Relaxed point defects in MgWO4 (P2/c)

Each is one defect in a periodic cell, named by the atoms that it adds and removes. Nearby atoms may have rearranged, and its site needn't be the most stable one. Unless it was free, the lattice is the bulk crystal's, which may come from another functional.

O in place of one Mg atom (Mg15O65W16, charge +1, atomic moments summing to 0.9 μB), loosely relaxed in r2SCAN:
96
Lattice="9.3696 -5.6866 0.0348 -9.3696 -5.6866 -0.0348 0.1232 -5.6866 -9.845" pbc="T T T"
O -3.297 -9.173 -9.573
O -3.155 -14.803 -9.527
O 1.476 -9.159 -9.498
O -3.446 -12.027 -9.413
O 1.33 -6.438 -9.366
O 0.989 -14.774 -9.27
O 1.243 -12.059 -9.308
O 5.881 -12.094 -9.348
W -2.195 -13.108 -8.777
O 0.086 -15.515 -8.586
Mg -4.625 -10.394 -8.6
Mg 0.109 -10.369 -8.617
Mg 4.843 -10.391 -8.633
W -2.258 -7.504 -8.638
W 2.473 -7.502 -8.594
W 2.406 -13.111 -8.442
O -0.847 -14.748 -7.895
O -5.666 -12.093 -7.884
O -1.029 -12.047 -7.923
O -1.116 -6.443 -7.862
O 3.663 -12.03 -7.821
O -1.258 -9.159 -7.735
O 3.513 -9.174 -7.661
O -6.009 -9.121 -7.744
O -3.313 -7.976 -7.093
O 6.332 -8.02 -7.116
O 1.442 -7.948 -7.051
O 1.407 -13.54 -6.941
O -3.455 -10.723 -6.915
O 1.236 -10.676 -6.879
O 5.975 -10.663 -6.916
O 1.336 -5.079 -6.717
W -2.28 -9.574 -6.184
W 2.458 -9.58 -6.157
Mg -4.589 -6.712 -6.152
Mg 0.071 -6.63 -6.246
Mg 0.032 -12.282 -6.121
W -6.93 -9.588 -6.111
Mg 4.787 -6.649 -6.138
W 7.047 -9.552 -6.027
O -1.036 -4.952 -5.466
O -5.688 -10.67 -5.4
O -1.066 -10.666 -5.419
O 3.642 -10.699 -5.402
O -1.248 -7.915 -5.28
O -5.939 -7.91 -5.211
O 3.44 -7.916 -5.234
O 8.096 -7.94 -5.209
O 6.022 -9.25 -4.581
O -3.289 -9.143 -4.639
O 1.431 -9.142 -4.573
O -3.467 -6.392 -4.489
O 1.388 -3.448 -4.549
O 1.177 -12.052 -4.4
O 1.175 -6.36 -4.433
O 5.894 -6.45 -4.419
Mg 4.744 -10.57 -3.684
Mg -4.635 -10.376 -3.712
Mg 0.055 -10.381 -3.694
W -7.012 -7.494 -3.691
W -2.26 -7.495 -3.729
W 2.346 -7.484 -3.745
Mg 0.041 -4.694 -3.689
W 7.118 -7.485 -3.613
O -1.08 -12.049 -2.953
O -1.077 -6.368 -2.987
O 3.572 -6.455 -2.932
O -5.802 -6.39 -2.94
O 3.462 -9.26 -2.787
O -5.982 -9.144 -2.781
O -1.291 -9.134 -2.833
O -1.333 -3.455 -2.812
O -3.334 -7.906 -2.212
O 1.375 -7.948 -2.144
O 6.025 -7.917 -2.12
O 1.346 -2.226 -2.106
O -3.543 -5.013 -1.989
O 1.162 -4.981 -1.965
O 5.784 -4.979 -1.986
O 1.133 -10.634 -1.916
W -2.344 -9.584 -1.303
W 2.44 -9.555 -1.346
Mg -4.685 -6.712 -1.271
Mg 0.059 -6.6 -1.265
Mg 4.693 -6.633 -1.223
W -2.361 -3.894 -1.232
W 2.376 -3.888 -1.203
Mg 0.023 -0.939 -1.14
O -1.244 -10.765 -0.662
O -5.874 -4.982 -0.475
O -1.14 -4.989 -0.509
O 3.548 -5.04 -0.471
O -1.313 -7.859 -0.435
O -1.349 -2.26 -0.335
O 3.404 -2.288 -0.294
O 3.101 -8.045 -0.229

O in place of one Mg atom (Mg15O65W16, charge -1, atomic moments summing to 0.9 μB), loosely relaxed in r2SCAN:
96
Lattice="9.3696 -5.6866 0.0348 -9.3696 -5.6866 -0.0348 0.1232 -5.6866 -9.845" pbc="T T T"
O 1.101 -14.607 -9.637
O -3.27 -9.175 -9.552
O 1.472 -9.251 -9.5
O 6.143 -9.145 -9.479
O -3.454 -12.075 -9.361
O 1.231 -6.657 -9.422
O 1.263 -12.073 -9.318
O 5.889 -12.079 -9.33
O 1.509 -15.809 -9.23
Mg -4.613 -10.414 -8.651
W -2.257 -13.191 -8.608
Mg 0.079 -10.423 -8.592
Mg 4.836 -10.383 -8.594
W 2.461 -7.565 -8.59
W -2.266 -7.505 -8.628
W 2.492 -13.088 -8.489
O -1.047 -12.07 -7.877
O -5.769 -12.041 -7.919
O 3.675 -11.979 -7.791
O -5.998 -9.116 -7.776
O -1.115 -6.457 -7.842
O -1.276 -14.761 -7.663
O -1.261 -9.163 -7.716
O 3.457 -9.179 -7.665
O -3.318 -7.95 -7.074
O 1.417 -13.569 -7.022
O 1.413 -7.962 -7.028
O 6.047 -7.885 -7.042
O -3.494 -10.671 -6.909
O 1.215 -10.7 -6.866
O 5.908 -10.664 -6.859
O 1.282 -5.062 -6.717
W -2.295 -9.559 -6.169
Mg 0.052 -6.622 -6.214
Mg 0.034 -12.334 -6.128
W -6.974 -9.571 -6.142
W 2.406 -9.579 -6.126
W 7.14 -9.554 -6.148
Mg -4.561 -6.636 -6.122
Mg 4.733 -6.628 -6.148
O -1.09 -10.669 -5.42
O 3.616 -10.665 -5.366
O -5.722 -10.642 -5.412
O -1.059 -4.982 -5.397
O -1.27 -7.914 -5.26
O -5.941 -7.884 -5.235
O 3.409 -7.912 -5.229
O 8.088 -7.911 -5.206
O 1.385 -9.151 -4.57
O -3.305 -9.128 -4.615
O 6.068 -9.121 -4.566
O 1.371 -3.442 -4.572
O 1.178 -12.07 -4.407
O -3.474 -6.366 -4.439
O 1.172 -6.384 -4.419
O 5.848 -6.372 -4.41
Mg -4.628 -10.381 -3.699
Mg 0.005 -10.419 -3.692
Mg 4.772 -10.415 -3.674
W -6.981 -7.487 -3.699
W -2.286 -7.496 -3.694
W 2.369 -7.484 -3.706
W 7.021 -7.508 -3.669
Mg 0.024 -4.708 -3.681
O -1.117 -12.099 -2.976
O -5.786 -6.376 -2.957
O -1.083 -6.387 -2.95
O 3.579 -6.413 -2.932
O -5.988 -9.151 -2.805
O 3.384 -9.192 -2.769
O -1.294 -9.132 -2.797
O -1.303 -3.453 -2.77
O -3.347 -7.9 -2.186
O 1.37 -7.914 -2.136
O 6.002 -7.931 -2.115
O 1.357 -2.242 -2.116
O 1.138 -10.654 -1.974
O -3.501 -5.007 -1.999
O 1.161 -5.007 -1.973
O 5.808 -4.963 -1.952
W 2.359 -9.559 -1.268
W -2.318 -9.576 -1.229
Mg -4.672 -6.667 -1.241
Mg 0.001 -6.641 -1.222
Mg 4.698 -6.645 -1.207
W -2.328 -3.893 -1.228
W 2.365 -3.905 -1.213
Mg -0.037 -0.976 -1.214
O -1.199 -10.753 -0.602
O -5.752 -4.962 -0.589
O -1.126 -5.002 -0.483
O 3.554 -5.036 -0.475
O -1.364 -7.902 -0.348
O -1.359 -2.258 -0.328
O 3.394 -2.303 -0.296
O 3.263 -7.958 -0.233

O in place of one Mg atom (Mg15O65W16, charge -3, atomic moments summing to 0.9 μB), loosely relaxed in r2SCAN:
96
Lattice="9.3696 -5.6866 0.0348 -9.3696 -5.6866 -0.0348 0.1232 -5.6866 -9.845" pbc="T T T"
O 1.524 -14.778 -9.566
O -3.298 -14.742 -9.649
O -3.222 -9.204 -9.541
O 1.47 -9.178 -9.519
O -3.408 -12.055 -9.371
O 1.294 -12.085 -9.352
O 1.313 -6.481 -9.416
O 5.969 -12.071 -9.33
W -2.173 -13.165 -8.629
W 2.523 -13.197 -8.632
Mg -4.566 -10.45 -8.648
Mg 0.133 -10.405 -8.648
W -2.233 -7.562 -8.638
W 2.458 -7.517 -8.602
Mg 4.948 -10.386 -8.494
O -1.084 -11.885 -7.99
O -5.703 -12.086 -7.9
O 3.711 -12.077 -7.88
O 7.381 -10.188 -7.923
O -5.877 -9.17 -7.767
O -0.991 -6.647 -7.844
O -1.24 -9.223 -7.721
O 3.45 -9.194 -7.676
O -0.895 -14.227 -7.424
O -3.287 -7.97 -7.085
O 1.424 -7.939 -7.056
O 6.079 -7.911 -7.097
O 1.556 -13.575 -7.033
O -3.471 -10.705 -6.901
O 1.199 -10.712 -6.906
O 1.321 -5.06 -6.798
O 5.724 -10.638 -6.606
Mg 0.026 -12.46 -6.258
W -6.929 -9.574 -6.206
W -2.26 -9.592 -6.181
W 2.389 -9.6 -6.151
W 7.222 -9.518 -6.211
Mg 0.101 -6.598 -6.19
Mg -4.581 -6.656 -6.15
Mg 4.762 -6.672 -6.148
O -5.7 -10.662 -5.436
O -1.075 -10.715 -5.426
O -1.012 -4.973 -5.407
O 3.522 -10.717 -5.344
O -1.245 -7.928 -5.284
O -5.898 -7.915 -5.222
O 3.429 -7.944 -5.236
O 8.101 -7.927 -5.146
O -7.956 -9.151 -4.634
O 1.359 -9.156 -4.608
O -3.28 -9.144 -4.631
O 1.172 -12.11 -4.466
O 6.094 -9.126 -4.542
O -3.479 -6.396 -4.423
O 1.209 -6.416 -4.416
O 5.846 -6.373 -4.418
Mg 0.025 -10.465 -3.707
Mg -4.63 -10.384 -3.736
Mg 4.76 -10.392 -3.712
W -6.986 -7.498 -3.725
W -2.255 -7.501 -3.724
W 2.419 -7.527 -3.682
W 6.997 -7.532 -3.665
Mg 0.07 -4.723 -3.7
O -1.118 -12.133 -2.964
O -5.794 -6.387 -2.962
O -1.056 -6.396 -2.962
O 3.593 -6.39 -2.941
O 3.392 -9.151 -2.791
O -5.962 -9.147 -2.801
O -1.284 -9.143 -2.83
O -1.28 -3.486 -2.772
O -3.324 -7.898 -2.211
O 1.37 -7.929 -2.136
O 6.023 -7.945 -2.086
O 1.362 -2.238 -2.136
O 1.152 -10.688 -1.997
O -3.517 -5.01 -2.003
O 1.197 -4.996 -1.968
O 5.802 -4.974 -2.002
W -2.341 -9.568 -1.268
Mg -4.65 -6.671 -1.251
W -2.302 -3.915 -1.252
W 2.335 -9.583 -1.209
Mg 0.049 -6.679 -1.231
Mg 4.738 -6.617 -1.205
W 2.402 -3.884 -1.212
Mg -0.007 -0.938 -1.194
O -1.227 -10.754 -0.641
O -5.806 -5.006 -0.524
O -1.089 -5.025 -0.537
O 3.589 -4.992 -0.458
O -1.308 -7.93 -0.35
O 3.441 -7.905 -0.331
O -1.316 -2.291 -0.35
O 3.389 -2.264 -0.313

O in place of one W atom (Mg16O65W15, charge +2), loosely relaxed in r2SCAN:
96
Lattice="9.3696 -5.6866 0.0348 -9.3696 -5.6866 -0.0348 0.1232 -5.6866 -9.845" pbc="T T T"
O -3.199 -14.78 -9.561
O 1.358 -14.926 -9.49
O -3.226 -9.15 -9.53
O 1.444 -9.161 -9.54
O -3.364 -12.075 -9.362
O 1.234 -6.432 -9.36
O 5.799 -12.099 -9.32
O 1.577 -11.978 -9.246
Mg -4.508 -10.481 -8.674
Mg 4.827 -10.282 -8.685
Mg 0.041 -16.168 -8.574
W -2.161 -13.183 -8.622
O 2.452 -12.686 -8.604
W -2.308 -7.498 -8.627
W 2.451 -7.502 -8.606
Mg 0.074 -10.282 -8.529
O 3.334 -11.982 -7.969
O -5.701 -12.117 -7.889
O -0.897 -12.099 -7.894
O -1.104 -6.388 -7.888
O -5.827 -9.239 -7.761
O -1.242 -14.837 -7.717
O 3.457 -9.161 -7.675
O -1.269 -9.094 -7.687
O 1.412 -7.963 -7.066
O -3.319 -7.924 -7.07
O 6.128 -7.904 -7.064
O 1.314 -5.089 -6.956
O -3.44 -10.694 -6.9
O 1.242 -10.708 -6.851
O 5.841 -10.67 -6.91
W -6.799 -9.64 -6.365
Mg 0.064 -6.664 -6.191
O 1.04 -14.085 -6.054
W -2.285 -9.554 -6.145
W 2.448 -9.56 -6.124
W 7.053 -9.57 -6.144
Mg -4.586 -6.681 -6.12
Mg 4.781 -6.668 -6.121
Mg 0.004 -12.285 -6.04
O -1.096 -4.987 -5.464
O -5.742 -10.704 -5.391
O 3.64 -10.688 -5.397
O -1.063 -10.647 -5.404
O -5.976 -7.934 -5.289
O -1.265 -7.907 -5.243
O 3.405 -7.909 -5.209
O 8.038 -7.914 -5.22
O -8.144 -8.992 -4.749
O -3.311 -9.117 -4.614
O 6.052 -9.142 -4.592
O 1.442 -9.132 -4.539
O 1.232 -12.022 -4.389
O -3.484 -6.364 -4.443
O 5.862 -6.364 -4.393
O 1.149 -6.319 -4.442
Mg -4.641 -10.373 -3.722
Mg 0.052 -10.373 -3.681
W -2.295 -7.484 -3.702
W 7.074 -7.465 -3.668
W -6.922 -7.427 -3.699
W 2.332 -7.424 -3.705
Mg -0.047 -4.738 -3.72
Mg 4.824 -10.421 -3.648
O -1.083 -12.051 -2.977
O -1.106 -6.366 -2.957
O -5.739 -6.318 -2.965
O 3.547 -6.333 -2.98
O -6.034 -9.134 -2.866
O -1.28 -9.118 -2.79
O -1.274 -3.457 -2.778
O 3.556 -8.989 -2.648
O -3.326 -7.906 -2.161
O 1.373 -2.223 -2.159
O 1.383 -7.937 -2.116
O 6.111 -7.912 -2.114
O 1.152 -10.705 -2.012
O 1.138 -5.002 -1.971
O 5.842 -4.958 -1.963
O -3.495 -4.986 -1.939
W -2.303 -9.554 -1.258
O 3.746 -8.401 -1.308
Mg -0.002 -6.683 -1.281
Mg 4.774 -6.595 -1.328
Mg -4.654 -6.664 -1.214
W -2.274 -3.882 -1.225
W 2.329 -3.873 -1.246
Mg -0.003 -0.981 -1.248
W 2.21 -9.641 -1.039
O -1.151 -10.694 -0.503
O -1.062 -4.984 -0.458
O 3.536 -5.019 -0.516
O -5.903 -5.091 -0.447
O -1.272 -7.924 -0.334
O 3.366 -2.276 -0.303
O -1.35 -2.217 -0.305

O in place of one W atom (Mg16O65W15, charge -2, atomic moments summing to 1.7 μB), loosely relaxed in r2SCAN:
96
Lattice="9.3696 -5.6866 0.0348 -9.3696 -5.6866 -0.0348 0.1232 -5.6866 -9.845" pbc="T T T"
O 1.363 -14.948 -9.521
O -3.241 -14.812 -9.545
O -3.193 -9.163 -9.531
O 1.442 -9.126 -9.532
O -3.403 -12.074 -9.36
O 5.896 -12.08 -9.317
O 1.239 -6.406 -9.348
O 1.503 -11.889 -9.247
Mg -4.58 -10.407 -8.668
Mg 4.754 -10.359 -8.657
Mg 0.102 -16.119 -8.575
W -2.218 -13.19 -8.609
O 2.426 -12.624 -8.583
Mg 0.135 -10.346 -8.554
W -2.251 -7.502 -8.635
W 2.459 -7.49 -8.612
O -5.705 -12.087 -7.888
O -0.997 -12.084 -7.881
O 3.379 -11.896 -7.947
O -1.061 -6.399 -7.866
O -1.273 -14.857 -7.711
O -5.862 -9.244 -7.661
O -1.242 -9.13 -7.686
O 3.444 -9.13 -7.712
O -3.298 -7.919 -7.084
O 1.396 -7.943 -7.102
O 6.099 -7.908 -7.035
O -3.454 -10.679 -6.902
O 1.184 -10.669 -6.857
O 5.845 -10.684 -6.898
O 1.24 -5.092 -6.898
O 1.235 -13.792 -6.637
W -6.915 -9.593 -6.286
Mg -4.687 -6.696 -6.212
Mg 0.051 -12.299 -6.102
W -2.282 -9.556 -6.14
W 2.415 -9.555 -6.148
W 7.058 -9.588 -6.127
Mg 0.117 -6.677 -6.135
Mg 4.713 -6.62 -6.108
O -5.759 -10.69 -5.372
O -1.084 -10.657 -5.382
O 3.604 -10.708 -5.437
O -1.1 -5.001 -5.427
O 3.404 -7.934 -5.285
O -5.93 -7.933 -5.246
O -1.29 -7.904 -5.244
O 8.075 -7.935 -5.215
O 1.338 -9.136 -4.668
O 6.051 -9.166 -4.578
O -3.315 -9.141 -4.602
O -3.508 -6.383 -4.458
O 1.394 -3.465 -4.54
O 1.184 -12.064 -4.405
O 1.186 -6.449 -4.412
O 5.881 -6.396 -4.405
Mg -4.687 -10.415 -3.712
Mg 4.67 -10.419 -3.669
W -6.988 -7.511 -3.737
W -2.313 -7.479 -3.692
W 7.079 -7.501 -3.66
Mg 0.09 -4.774 -3.71
Mg 0.124 -10.375 -3.631
W 2.425 -7.573 -3.638
O -1.097 -12.076 -2.958
O -5.764 -6.424 -2.985
O 3.602 -6.393 -2.954
O 3.323 -9.171 -2.923
O -1.11 -6.386 -2.936
O -5.981 -9.149 -2.794
O -1.312 -9.139 -2.788
O -1.267 -3.482 -2.791
O -3.34 -7.902 -2.144
O 1.323 -7.907 -2.144
O 6.073 -7.938 -2.114
O 1.363 -2.244 -2.123
O 1.194 -10.634 -1.992
O -3.491 -4.987 -1.977
O 5.845 -4.99 -1.952
O 1.153 -5.016 -1.945
Mg 0.102 -0.869 -1.266
W -2.328 -9.563 -1.246
Mg 0.082 -6.698 -1.185
Mg 4.676 -6.678 -1.228
Mg -4.708 -6.635 -1.237
W -2.28 -3.892 -1.239
W 2.345 -3.877 -1.229
W 2.382 -9.477 -1.03
O 3.473 -8.075 -0.604
O -1.162 -10.683 -0.484
O -5.805 -5.072 -0.481
O -1.072 -4.994 -0.464
O 3.576 -4.977 -0.519
O -1.309 -7.919 -0.314
O 3.372 -2.253 -0.3
O -1.319 -2.208 -0.329

O in place of one W atom (Mg16O65W15, charge -4), loosely relaxed in r2SCAN:
96
Lattice="9.3696 -5.6866 0.0348 -9.3696 -5.6866 -0.0348 0.1232 -5.6866 -9.845" pbc="T T T"
O 1.339 -14.945 -9.555
O -3.244 -14.828 -9.547
O -3.196 -9.168 -9.537
O 1.434 -9.076 -9.509
O -3.418 -12.084 -9.378
O 1.474 -11.719 -9.362
O 5.92 -12.086 -9.331
O 1.228 -6.374 -9.347
Mg -4.596 -10.398 -8.677
Mg 0.115 -16.098 -8.553
W -2.238 -13.196 -8.609
Mg 0.16 -10.382 -8.573
Mg 4.741 -10.382 -8.646
W -2.245 -7.51 -8.634
W 2.447 -7.459 -8.603
O 2.346 -12.484 -8.456
O -5.703 -12.058 -7.898
O -1.027 -12.091 -7.881
O -1.06 -6.404 -7.863
O 3.42 -11.691 -7.834
O -1.285 -14.86 -7.707
O -5.845 -9.267 -7.677
O -1.232 -9.145 -7.697
O 3.479 -9.071 -7.706
O 1.404 -7.957 -7.103
O -3.292 -7.919 -7.088
O 6.085 -7.9 -7.029
O -3.44 -10.681 -6.917
O 5.86 -10.678 -6.887
O 1.218 -5.128 -6.896
O 1.15 -10.678 -6.843
O 1.21 -13.855 -6.698
W -7.007 -9.491 -6.345
Mg -4.771 -6.689 -6.287
W 2.452 -9.621 -6.202
Mg 0.11 -12.366 -6.149
W -2.271 -9.568 -6.143
W 7.061 -9.583 -6.112
Mg 0.141 -6.684 -6.137
Mg 4.653 -6.545 -6.099
O -1.082 -10.68 -5.394
O 3.629 -10.692 -5.37
O -5.796 -10.647 -5.378
O -1.099 -4.997 -5.411
O -5.942 -7.923 -5.252
O -1.274 -7.912 -5.253
O 3.422 -7.944 -5.3
O 8.068 -7.932 -5.214
O 1.372 -9.159 -4.71
O -3.3 -9.156 -4.604
O 6.049 -9.173 -4.561
O -3.497 -6.401 -4.473
O 1.165 -12.099 -4.405
O 1.178 -6.487 -4.409
O 5.877 -6.392 -4.412
O 1.464 -3.521 -4.392
Mg -4.75 -10.4 -3.734
Mg 0.164 -10.39 -3.664
W -7.031 -7.592 -3.74
W 2.443 -7.603 -3.673
W -2.301 -7.483 -3.698
W 7.069 -7.498 -3.663
Mg 0.126 -4.801 -3.696
Mg 4.651 -10.473 -3.646
O -1.105 -12.081 -2.951
O -5.774 -6.48 -2.988
O 3.605 -6.416 -2.962
O 3.326 -9.191 -2.941
O -1.105 -6.393 -2.939
O -1.299 -9.154 -2.796
O -1.273 -3.486 -2.796
O -5.944 -9.142 -2.701
O 1.33 -7.933 -2.166
O -3.323 -7.903 -2.144
O 6.065 -7.931 -2.115
O 1.36 -2.248 -2.069
O 1.199 -10.632 -2.009
O -3.496 -4.994 -1.987
O 1.159 -5.007 -1.96
O 5.852 -4.987 -1.97
W -2.323 -9.565 -1.254
Mg -4.739 -6.655 -1.256
Mg 0.122 -0.851 -1.269
Mg 4.653 -6.673 -1.217
W -2.283 -3.893 -1.248
W 2.342 -3.901 -1.183
Mg 0.197 -6.714 -1.082
W 2.391 -9.453 -1.037
O 3.484 -8.087 -0.615
O -1.163 -10.684 -0.48
O -5.81 -5.078 -0.501
O -1.091 -4.996 -0.477
O 3.62 -4.974 -0.522
O -1.31 -7.92 -0.312
O -1.316 -2.216 -0.334
O 3.374 -2.248 -0.265

O in place of one W atom (Mg16O65W15, charge -6), loosely relaxed in r2SCAN:
96
Lattice="9.3696 -5.6866 0.0348 -9.3696 -5.6866 -0.0348 0.1232 -5.6866 -9.845" pbc="T T T"
O 1.328 -15.061 -9.56
O 1.17 -11.747 -9.581
O 6.115 -9.173 -9.508
O -3.246 -9.098 -9.537
O 1.438 -9.066 -9.502
O -3.467 -12.096 -9.42
O 5.87 -12.065 -9.289
O 1.211 -6.387 -9.35
Mg -4.585 -10.398 -8.71
W -2.273 -13.181 -8.618
Mg 0.139 -10.385 -8.627
Mg 4.739 -10.417 -8.585
W -2.272 -7.489 -8.612
W 2.477 -7.435 -8.603
Mg 0.112 -16.132 -8.512
O 1.104 -12.631 -8.425
O -5.678 -12 -7.925
O -1.201 -11.986 -7.865
O 3.623 -8.942 -7.804
O -1.056 -6.402 -7.84
O -1.238 -14.814 -7.709
O -5.807 -9.281 -7.677
O -1.258 -9.112 -7.708
O 3.445 -11.295 -7.377
O 1.509 -7.983 -7.107
O -3.303 -7.877 -7.05
O 6.096 -7.909 -7.014
O -3.44 -10.665 -6.924
O 1.073 -10.529 -6.863
O 1.27 -5.198 -6.892
O 5.982 -10.673 -6.849
O 1.263 -13.973 -6.628
Mg 0.312 -12.346 -6.455
W 2.662 -9.801 -6.381
W -6.939 -9.565 -6.332
W -2.275 -9.554 -6.146
W 7.14 -9.548 -6.096
Mg 0.208 -6.757 -6.135
Mg -4.756 -6.584 -6.145
Mg 4.695 -6.578 -6.126
O -5.728 -10.709 -5.375
O -1.091 -10.628 -5.373
O 3.51 -8.005 -5.351
O -1.024 -4.969 -5.393
O -1.239 -13.559 -5.27
O -5.886 -7.977 -5.229
O -1.261 -7.898 -5.244
O 3.669 -10.661 -5.127
O 1.504 -9.222 -4.731
O -3.3 -9.143 -4.59
O 1.199 -12.155 -4.495
O 6.121 -9.15 -4.545
O 1.193 -6.523 -4.405
O -3.464 -6.379 -4.428
O 5.927 -6.372 -4.434
O 1.527 -3.585 -4.373
W 2.464 -7.725 -3.77
Mg -4.749 -10.455 -3.708
Mg 0.257 -10.408 -3.739
W -7.02 -7.62 -3.749
W -2.296 -7.51 -3.687
W 7.131 -7.468 -3.694
Mg 0.171 -4.834 -3.708
Mg 4.71 -10.433 -3.565
O -1.058 -12.059 -2.952
O -5.769 -6.52 -2.973
O 3.611 -6.486 -3.012
O 3.407 -9.17 -2.86
O -1.097 -6.407 -2.918
O -1.295 -9.165 -2.785
O -1.259 -3.461 -2.801
O -5.93 -9.184 -2.675
O 1.33 -8.001 -2.216
O -3.335 -7.912 -2.148
O 6.075 -7.871 -2.136
O 1.348 -2.259 -2.096
O 1.227 -10.656 -2.043
O -3.502 -4.978 -1.972
O 1.145 -4.998 -1.968
O 5.839 -4.997 -1.961
Mg -4.753 -6.658 -1.262
W -2.321 -3.815 -1.269
Mg 0.15 -0.829 -1.276
W -2.327 -9.576 -1.237
Mg 0.103 -6.78 -1.244
Mg 4.601 -6.681 -1.235
W 2.335 -3.921 -1.161
W 2.376 -9.43 -1.039
O -1.167 -10.698 -0.469
O 3.413 -8.037 -0.529
O -5.795 -5.053 -0.532
O 3.585 -5.01 -0.461
O -1.199 -4.903 -0.445
O -1.355 -7.923 -0.336
O -1.342 -2.159 -0.321
O 3.351 -2.229 -0.31

O in place of one W atom (Mg16O65W15, charge +3, atomic moments summing to 0.9 μB), loosely relaxed in r2SCAN:
96
Lattice="9.3696 -5.6866 0.0348 -9.3696 -5.6866 -0.0348 0.1232 -5.6866 -9.845" pbc="T T T"
O -3.261 -9.137 -9.557
O 1.338 -14.945 -9.469
O -3.188 -14.791 -9.545
O 1.451 -9.157 -9.544
O -3.365 -12.074 -9.374
O 1.235 -6.423 -9.354
O 5.825 -12.089 -9.324
O 1.559 -11.964 -9.255
Mg -4.495 -10.496 -8.686
Mg 4.815 -10.296 -8.677
Mg 0.028 -16.183 -8.562
W -2.165 -13.18 -8.624
O 2.45 -12.674 -8.602
W -2.302 -7.494 -8.624
W 2.451 -7.503 -8.607
Mg 0.087 -10.295 -8.536
O 3.348 -11.966 -7.957
O -5.7 -12.109 -7.896
O -0.922 -12.089 -7.891
O -1.102 -6.388 -7.876
O -5.805 -9.259 -7.779
O -1.206 -14.825 -7.691
O 3.453 -9.157 -7.669
O -1.28 -9.105 -7.702
O -3.325 -7.926 -7.076
O 1.418 -7.949 -7.054
O 6.131 -7.92 -7.071
O -3.443 -10.7 -6.904
O 5.85 -10.67 -6.908
O 1.313 -5.053 -6.937
O 1.221 -10.689 -6.826
W -6.748 -9.647 -6.362
W -2.301 -9.546 -6.152
Mg -4.614 -6.687 -6.15
Mg 0.056 -6.665 -6.182
W 2.441 -9.565 -6.127
W 7.053 -9.57 -6.134
Mg 4.805 -6.681 -6.137
O 0.99 -14.108 -6.028
Mg -0.044 -12.239 -6.048
O -5.719 -10.729 -5.398
O 3.635 -10.688 -5.392
O -1.082 -10.627 -5.393
O -1.098 -4.989 -5.448
O -6.043 -7.959 -5.331
O -1.265 -7.909 -5.241
O 3.422 -7.894 -5.201
O 8.035 -7.903 -5.222
O -8.205 -9.014 -4.777
O -3.325 -9.109 -4.62
O 6.055 -9.138 -4.59
O 1.467 -9.125 -4.503
O -3.491 -6.383 -4.463
O 1.215 -12.03 -4.404
O 5.863 -6.357 -4.395
O 1.162 -6.314 -4.434
Mg 4.855 -10.454 -3.679
Mg -4.629 -10.366 -3.713
Mg 0.04 -10.365 -3.69
W -2.296 -7.489 -3.702
W 7.074 -7.456 -3.667
W -6.949 -7.419 -3.678
W 2.357 -7.419 -3.725
Mg -0.076 -4.768 -3.689
O -1.083 -12.045 -2.976
O -5.753 -6.314 -2.969
O 3.565 -6.344 -2.964
O -6.058 -9.126 -2.9
O -1.1 -6.383 -2.941
O -1.266 -9.109 -2.783
O -1.275 -3.451 -2.78
O 3.614 -9.015 -2.626
O -3.326 -7.909 -2.162
O 1.358 -2.207 -2.166
O 1.452 -7.958 -2.072
O 6.114 -7.902 -2.112
O 1.128 -10.728 -2.004
O -3.493 -4.988 -1.955
O 1.144 -5.002 -1.976
O 5.861 -4.94 -1.974
W -2.289 -9.546 -1.25
O 3.79 -8.423 -1.34
Mg 0.023 -6.686 -1.254
Mg 4.823 -6.553 -1.321
Mg -4.647 -6.664 -1.221
W -2.273 -3.883 -1.235
W 2.339 -3.879 -1.242
Mg -0.026 -0.994 -1.232
W 2.157 -9.646 -1.04
O -1.148 -10.7 -0.498
O -5.903 -5.052 -0.465
O -1.071 -4.983 -0.461
O 3.558 -5.004 -0.542
O -1.266 -7.926 -0.328
O 3.362 -2.263 -0.315
O -1.352 -2.234 -0.298
